Relaxed structures from a DFT study of P on Si's site next to a vacancy of N in Si3N4 (P63/m); on the N site with 3 Si at a mean 1.74 Å

They can include metastable forms, forms that only their symmetry keeps from distorting, and reference structures, such as a clean host or a free molecule. Many lattices were held, and may come from another functional. Learned potentials proposed many of the starting structures, and made any amorphous part.

A supercell with the defect (95 N, 1 P and 71 Si atoms, charge -3, net moment 1 μB), relaxed in HSE06:
167
Lattice="0 -13.173 0 11.4082 -6.5865 0 -3.8027 6.5865 11.6245" pbc="T T T"
N 8.627 -15.353 0.715
Si 5.302 -14.71 0.721
Si 10.024 -14.329 0.717
N 5.251 -12.961 0.726
N 1.405 -11.19 0.728
N 8.982 -11.199 0.723
Si -0.174 -10.519 0.727
Si 7.385 -10.507 0.726
N -0.004 -8.785 0.724
N 7.617 -8.79 0.732
N 4.823 -8.704 0.737
Si 1.583 -8.097 0.731
Si 9.229 -8.133 0.726
Si 6.254 -7.735 0.736
N 1.381 -6.377 0.727
N 9.031 -6.396 0.725
N 5.174 -4.72 0.729
Si 3.612 -3.886 0.725
N 3.849 -2.281 0.72
P 1.233 -1.444 0.727
N 10.4 -17.588 2.181
Si 7.798 -15.842 2.16
N 6.239 -15.129 2.174
N 9.986 -13.368 2.162
Si 5.144 -12.028 2.171
Si 2.241 -11.675 2.204
Si 9.826 -11.633 2.176
N 6.577 -10.993 2.181
N 3.821 -10.921 2.179
Si 4.018 -9.233 2.18
N 10.002 -8.606 2.211
N 2.431 -8.522 2.182
N 6.241 -6.801 2.2
Si 1.381 -5.425 2.184
Si 8.999 -5.437 2.175
Si 6.02 -5.08 2.174
N 0.008 -4.386 2.206
N 2.792 -4.444 2.183
N 7.614 -4.396 2.173
Si 0.254 -2.642 2.232
N 2.544 -13.264 2.385
N 8.624 -15.354 3.61
Si 5.386 -14.692 3.612
Si 10.014 -14.319 3.608
N 5.261 -12.961 3.642
N 8.975 -11.204 3.632
Si -0.203 -10.486 3.635
Si 7.386 -10.506 3.628
N -0.015 -8.766 3.619
N 4.816 -8.734 3.643
Si 1.583 -8.105 3.634
Si 9.194 -8.12 3.646
Si 6.233 -7.743 3.646
N 1.393 -6.382 3.641
N 9.021 -6.388 3.635
N 5.176 -4.631 3.627
Si 3.588 -3.9 3.619
Si 2.44 -1.12 3.638
N 1.385 -11.118 3.659
N 7.6 -8.789 3.663
N 1.031 -2.178 3.725
N 3.812 -2.204 3.687
Si 5.186 -12.02 5.08
Si 2.209 -11.667 5.078
N 3.806 -10.978 5.09
N 6.585 -10.988 5.092
Si 4.008 -9.264 5.082
N 2.43 -8.545 5.087
N -1.425 -6.789 5.055
N 6.201 -6.789 5.097
Si 1.377 -5.431 5.088
Si 8.987 -5.432 5.082
Si -1.597 -5.065 5.087
Si 6.009 -5.064 5.077
N -0.006 -4.394 5.112
N 2.787 -4.423 5.084
N 7.602 -4.396 5.068
Si 0.215 -2.674 5.129
Si 7.808 -2.678 5.054
N -1.382 -1.976 5.109
N 6.228 -1.975 5.075
N -1.02 2.174 5.086
N 2.383 -0.208 5.155
N 8.622 -15.362 6.491
N 5.223 -12.968 6.538
N 1.38 -11.197 6.548
N 8.979 -11.196 6.537
Si -0.206 -10.501 6.54
Si 7.397 -10.496 6.542
N -0.004 -8.785 6.504
N 4.819 -8.761 6.537
Si 1.587 -8.108 6.54
Si -1.39 -7.744 6.503
Si 6.22 -7.741 6.544
N 1.41 -6.382 6.54
N 9.01 -6.38 6.538
N 5.172 -4.615 6.531
Si 3.584 -3.908 6.533
Si 5.387 -1.524 6.523
N 7.601 -8.777 6.556
Si 9.194 -8.105 6.553
N 1.013 -2.184 6.588
N 3.796 -2.196 6.554
Si 2.412 -1.155 6.567
N -1.421 -6.798 7.917
Si 5.186 -12.02 7.991
N 3.805 -10.979 7.992
N 6.581 -10.989 7.992
Si 4.009 -9.262 7.99
N 2.431 -8.557 7.985
N 6.18 -6.786 7.99
Si 1.379 -5.436 7.998
Si -1.598 -5.085 8.006
Si 6.01 -5.059 7.985
N -0.003 -4.397 8.007
N 2.781 -4.41 7.985
N 7.6 -4.393 7.962
Si 0.202 -2.683 8.025
Si 7.82 -2.671 7.95
N -1.378 -1.96 8.005
N 6.222 -1.979 7.969
N 2.401 -0.202 8.016
Si -2.422 1.16 7.991
Si 2.209 1.521 8
N -1.011 2.161 7.99
Si 7.4 -10.484 9.445
N 0.012 -8.791 9.378
N 4.821 -8.764 9.438
Si -1.36 -7.708 9.435
Si 6.211 -7.73 9.447
N 1.458 -6.377 9.435
N 5.172 -4.619 9.437
N -2.422 -4.534 9.423
Si 3.581 -3.92 9.448
N 3.796 -2.205 9.43
Si 5.39 -1.535 9.431
N -2.412 0.206 9.438
N 5.222 0.199 9.439
N -2.77 4.407 9.353
N 7.589 -8.763 9.451
Si 1.587 -8.106 9.452
N 1.012 -2.15 9.461
Si -2.221 -1.516 9.454
Si 2.429 -1.157 9.455
N 1.378 1.96 9.454
Si -0.21 2.685 9.456
N -1.256 -6.678 10.687
Si -3.549 3.946 10.847
Si 5.197 -12.024 10.899
N 3.813 -10.982 10.894
N 6.596 -10.999 10.897
Si 3.997 -9.255 10.894
N 2.438 -8.541 10.891
N 6.183 -6.781 10.895
Si 1.34 -5.444 10.906
Si -1.562 -5.091 10.877
Si 6.024 -5.046 10.894
N 2.774 -4.409 10.896
N 7.613 -4.385 10.869
N 0.016 -4.336 10.911
Si 0.214 -2.648 10.919
N 6.2 -2.02 10.867
N -1.373 -1.936 10.905
N 2.439 -0.214 10.899
Si -2.421 1.162 10.896
Si 2.218 1.507 10.906
N -1.009 2.141 10.892
